Relaxed structures: Pa-3 FeS2(100) on F-43m BeSe(100)

1 cell of FeS2(100) on 2 of BeSe(100), with [001] along [001]; the film is strained by −4.3% and −4.3% in the plane and +1.0% along its normal. The learned potential PET-MAD placed the film on the substrate, for up to three pairs of terminations. DFT then relaxed up to 6 Å on each side of the interface, with the rest of the substrate held and the rest of the film rigid, and the same atoms of each slab alone.

The interface (14 Be, 18 Fe, 36 S and 14 Se atoms), relaxed in r2SCAN+rVV10:
82
Lattice="3.6455 3.6455 0 -3.6455 3.6455 0 0 0 53.76" pbc="T T F"
Se -1.821 3.479 6.634
Se 1.823 3.814 6.634
Be -1.81 5.47 6.559
Be -3.644 3.646 7.97
Be 0.001 3.641 7.972
Se 0.007 1.82 9.279
Se -0.006 5.467 9.276
Be -1.823 1.823 10.555
Be 1.823 1.823 10.565
Se -1.823 3.646 11.839
Se 1.823 3.646 11.839
Be 0 0 13.128
Be 0 3.646 13.128
Se 0 1.823 14.417
Se 0 5.468 14.417
Be -1.823 1.823 15.705
Be 1.823 1.823 15.705
Se -1.823 3.646 16.994
Se 1.823 3.646 16.994
Be 3.644 3.645 18.28
Be 0.001 3.657 18.265
Se -0.018 1.844 19.541
Se 0.012 5.46 19.563
Be 1.792 1.85 20.804
Be -1.799 1.854 20.886
Se 2.044 3.595 22.113
Se -1.945 3.723 22.142
Be 0.074 3.943 22.694
S -0.344 2.265 24.24
S 0.467 5.142 24.283
Fe -2.184 3.264 24.878
Fe 1.425 3.287 24.897
S -0.362 0.597 25.48
S -1.235 5.103 25.477
S -2.183 2.448 26.917
S 0.619 3.286 26.918
Fe -0.357 1.464 27.564
Fe -0.362 5.115 27.561
S 2.305 3.296 28.206
S -2.178 4.132 28.205
S -0.352 2.312 29.637
S 0.483 5.119 29.634
Fe -2.179 3.294 30.274
Fe 1.466 3.294 30.277
S -0.361 0.629 30.919
S -1.197 5.115 30.916
S -2.184 2.453 32.356
S 0.625 3.292 32.359
Fe -0.357 1.47 32.999
Fe -0.357 5.117 32.998
S 2.306 3.296 33.64
S -2.174 4.134 33.638
S -0.352 2.312 35.082
S 0.483 5.119 35.079
Fe -2.179 3.294 35.72
Fe 1.466 3.294 35.722
S -0.361 0.629 36.364
S -1.197 5.115 36.362
S -2.184 2.453 37.802
S 0.625 3.292 37.804
Fe -0.357 1.47 38.445
Fe -0.357 5.117 38.443
S 2.306 3.296 39.086
S -2.174 4.134 39.083
S -0.352 2.312 40.527
S 0.483 5.119 40.524
Fe -2.179 3.294 41.165
Fe 1.466 3.294 41.167
S -0.361 0.629 41.809
S -1.197 5.115 41.807
S -2.179 2.45 43.237
S 0.621 3.292 43.238
Fe -0.35 1.462 43.874
Fe -0.362 5.122 43.873
S 2.315 3.304 44.523
S -2.166 4.142 44.525
S -0.319 2.346 46.008
S 0.518 5.151 46.005
Fe 1.545 3.315 46.468
Fe -2.156 3.368 46.469
S -0.352 0.666 47.263
S -1.161 5.119 47.262

The strained slab of Pa-3 FeS2(100) alone (18 Fe and 36 S atoms), relaxed in r2SCAN+rVV10:
54
Lattice="3.6455 3.6455 0 -3.6455 3.6455 0 0 0 38.4" pbc="T T F"
S -0.34 2.305 7.637
S 0.452 5.158 7.637
Fe -2.212 3.263 8.423
Fe 1.411 3.286 8.423
S -0.393 0.637 8.939
S -1.216 5.105 8.939
S -2.192 2.468 10.396
S 0.615 3.306 10.396
Fe -0.362 1.497 11.04
Fe -0.355 5.136 11.039
S 2.307 3.318 11.686
S -2.18 4.16 11.685
S -0.352 2.337 13.118
S 0.483 5.145 13.115
Fe -2.179 3.319 13.755
Fe 1.466 3.32 13.758
S -0.361 0.655 14.4
S -1.197 5.14 14.397
S -2.184 2.478 15.837
S 0.625 3.318 15.84
Fe -0.357 1.496 16.48
Fe -0.357 5.143 16.478
S 2.306 3.321 17.121
S -2.174 4.159 17.119
S -0.352 2.337 18.563
S 0.483 5.145 18.56
Fe -2.179 3.319 19.2
Fe 1.466 3.32 19.203
S -0.361 0.655 19.845
S -1.197 5.14 19.842
S -2.184 2.478 21.282
S 0.625 3.318 21.285
Fe -0.357 1.496 21.925
Fe -0.357 5.143 21.924
S 2.306 3.321 22.566
S -2.174 4.159 22.564
S -0.352 2.337 24.008
S 0.483 5.145 24.005
Fe -2.179 3.319 24.646
Fe 1.466 3.32 24.648
S -0.361 0.655 25.29
S -1.197 5.14 25.288
S -2.179 2.476 26.718
S 0.621 3.317 26.719
Fe -0.35 1.488 27.355
Fe -0.362 5.148 27.354
S 2.315 3.329 28.004
S -2.166 4.168 28.006
S -0.319 2.372 29.488
S 0.518 5.176 29.486
Fe 1.545 3.341 29.949
Fe -2.156 3.393 29.95
S -0.352 0.691 30.743
S -1.161 5.144 30.743

The interface (14 Be, 18 Fe, 36 S and 14 Se atoms), relaxed in r2SCAN+rVV10:
82
Lattice="3.6455 3.6455 0 -3.6455 3.6455 0 0 0 57.6" pbc="T T F"
Se -1.826 3.645 7.298
Be -3.177 3.644 8.847
Be -0.479 3.645 8.849
Se 0.001 1.821 10.003
Se -0.004 5.468 10.005
Be 1.821 1.847 11.305
Be 1.821 5.441 11.3
Se -1.822 3.642 12.572
Se 1.824 3.645 12.594
Be 0 0 13.862
Be 0 3.646 13.862
Se 0 1.823 15.151
Se 0 5.468 15.151
Be -1.823 1.823 16.44
Be 1.823 1.823 16.44
Se -1.823 3.646 17.729
Se 1.823 3.646 17.729
Be 0 0 19.017
Be 0 3.646 19.017
Se 0.004 1.823 20.307
Se -0.004 5.472 20.299
Be -1.809 5.476 21.595
Be 1.811 5.472 21.573
Se -1.823 3.636 22.885
Se 1.801 3.667 22.892
Be -0.011 0.38 24.04
Be -0.021 3.311 24.125
Se 0.292 1.8 25.501
S 1.197 4.521 27.211
S -1.582 3.654 27.281
Fe -0.636 1.821 27.906
Fe -0.639 5.446 28.003
S 1.181 2.817 28.496
S -3.288 3.642 28.496
S -1.458 1.847 29.943
S -0.628 4.653 29.97
Fe -2.44 3.675 30.603
Fe 1.203 3.683 30.591
S 0.223 1.858 31.234
S -0.616 6.346 31.249
S -1.601 3.683 32.672
S 1.21 4.521 32.675
Fe -0.618 1.859 33.315
Fe -0.618 5.504 33.312
S 1.201 2.839 33.957
S -3.281 3.679 33.954
S -1.459 1.857 35.397
S -0.622 4.662 35.394
Fe -2.441 3.681 36.035
Fe 1.205 3.68 36.037
S 0.222 1.86 36.678
S -0.613 6.343 36.676
S -1.601 3.683 38.117
S 1.21 4.521 38.12
Fe -0.618 1.859 38.76
Fe -0.618 5.504 38.757
S 1.201 2.839 39.402
S -3.281 3.679 39.399
S -1.459 1.857 40.842
S -0.622 4.662 40.84
Fe -2.441 3.681 41.48
Fe 1.205 3.68 41.483
S 0.222 1.86 42.123
S -0.613 6.343 42.121
S -1.601 3.683 43.562
S 1.21 4.521 43.565
Fe -0.618 1.859 44.205
Fe -0.618 5.504 44.203
S 1.201 2.839 44.847
S -3.281 3.679 44.844
S -1.462 1.856 46.276
S -0.618 4.66 46.275
Fe -2.445 3.686 46.911
Fe 1.212 3.672 46.912
S 0.231 1.868 47.561
S -0.604 6.352 47.563
S -1.566 3.715 49.043
S 1.243 4.556 49.045
Fe -0.539 1.88 49.506
Fe -0.594 5.578 49.507
S 1.21 2.876 50.3
S -3.245 3.683 50.3
